Relaxed crystal structures

AgBe2AlS4 (I-4), relaxed in r2SCAN:
{"group": "I-4", "cell": {"a": 5.239, "c": 10.182}, "sites": [["Be", "2a", 0, 0, 0], ["Ag", "2c", 0, 0.5, 0.25], ["Al", "2b", 0, 0, 0.5], ["Be", "2d", 0, 0.5, 0.75], ["S", "8g", 0.2306, 0.2908, 0.6177]]}

LiAgBeSiS4 (I-4), relaxed in r2SCAN:
{"group": "I-4", "cell": {"a": 5.556, "c": 9.608}, "sites": [["Li", "2a", 0, 0, 0], ["Ag", "2c", 0, 0.5, 0.25], ["Si", "2b", 0, 0, 0.5], ["Be", "2d", 0, 0.5, 0.75], ["S", "8g", 0.1931, 0.256, 0.6229]]}

LiAgAlBS4 (I-4), relaxed in r2SCAN:
{"group": "I-4", "cell": {"a": 5.518, "c": 9.381}, "sites": [["Li", "2a", 0, 0, 0], ["Ag", "2c", 0, 0.5, 0.25], ["Al", "2b", 0, 0, 0.5], ["B", "2d", 0, 0.5, 0.75], ["S", "8g", 0.1923, 0.2869, 0.6303]]}

LiAgAlBS4 (I-4), relaxed in r2SCAN:
{"group": "I-4", "cell": {"a": 5.539, "c": 9.495}, "sites": [["Ag", "2a", 0, 0, 0], ["Li", "2c", 0, 0.5, 0.25], ["Al", "2b", 0, 0, 0.5], ["B", "2d", 0, 0.5, 0.75], ["S", "8g", 0.1885, 0.2732, 0.6388]]}

LiBaAgSiS4 (I-4), relaxed in r2SCAN:
{"group": "I-4", "cell": {"a": 6.662, "c": 8.1}, "sites": [["Ba", "2a", 0, 0, 0], ["Ag", "2c", 0, 0.5, 0.25], ["Si", "2b", 0, 0, 0.5], ["Li", "2d", 0, 0.5, 0.75], ["S", "8g", 0.1776, 0.1925, 0.651]]}

NaAgBeSiS4 (I-4), relaxed in r2SCAN:
{"group": "I-4", "cell": {"a": 5.892, "c": 9.038}, "sites": [["Na", "2a", 0, 0, 0], ["Ag", "2c", 0, 0.5, 0.25], ["Si", "2b", 0, 0, 0.5], ["Be", "2d", 0, 0.5, 0.75], ["S", "8g", 0.1767, 0.242, 0.6318]]}

KAgBeSiS4 (I-4), relaxed in r2SCAN:
{"group": "I-4", "cell": {"a": 6.241, "c": 8.447}, "sites": [["K", "2a", 0, 0, 0], ["Ag", "2c", 0, 0.5, 0.25], ["Si", "2b", 0, 0, 0.5], ["Be", "2d", 0, 0.5, 0.75], ["S", "8g", 0.1611, 0.2293, 0.6437]]}

NaAgBeSiS4 (I-4), relaxed in r2SCAN:
{"group": "I-4", "cell": {"a": 5.838, "c": 9.21}, "sites": [["Ag", "2a", 0, 0, 0], ["Na", "2c", 0, 0.5, 0.25], ["Si", "2b", 0, 0, 0.5], ["Be", "2d", 0, 0.5, 0.75], ["S", "8g", 0.1762, 0.255, 0.624]]}

NaAgBeSiS4 (I-4), relaxed in PBE0:
{"group": "I-4", "cell": {"a": 5.884, "c": 9.083}, "sites": [["Na", "2a", 0, 0, 0], ["Ag", "2c", 0, 0.5, 0.25], ["Si", "2b", 0, 0, 0.5], ["Be", "2d", 0, 0.5, 0.75], ["S", "8g", 0.1752, 0.2425, 0.6315]]}

LiAgBeSiS4 (I-4), relaxed in PBE0:
{"group": "I-4", "cell": {"a": 5.554, "c": 9.608}, "sites": [["Li", "2a", 0, 0, 0], ["Ag", "2c", 0, 0.5, 0.25], ["Si", "2b", 0, 0, 0.5], ["Be", "2d", 0, 0.5, 0.75], ["S", "8g", 0.1921, 0.2565, 0.6226]]}

NaAgBeSiS4 (Pc), relaxed in r2SCAN:
{"group": "Pn", "cell": {"a": 8.288, "b": 6.233, "c": 6.162, "beta": 89.85}, "sites": [["Si", "2a", 0.125, 0.8054, 0], ["Be", "2a", 0.8754, 0.6914, 0.498], ["Na", "2a", 0.6195, 0.8126, -0.0186], ["Ag", "2a", 0.3837, 0.6873, 0.4917], ["S", "2a", 0.0972, 0.7691, 0.3435], ["S", "2a", 0.9134, 0.6999, 0.84], ["S", "2a", 0.6595, 0.8627, 0.4206], ["S", "2a", 0.3324, 0.631, 0.8987]]}

NaAgBeSiS4 (C2221), relaxed in r2SCAN:
{"group": "C222_1", "cell": {"a": 8.845, "b": 8.585, "c": 8.496}, "sites": [["Si", "4a", 0.1897, 0, 0], ["Be", "4b", 0, 0.6907, 0.25], ["Na", "4a", 0.7937, 0, 0], ["Ag", "4b", 0, 0.2897, 0.25], ["S", "8c", 0.3156, 0.9679, 0.7918], ["S", "8c", 0.5447, 0.3017, 0.0319]]}
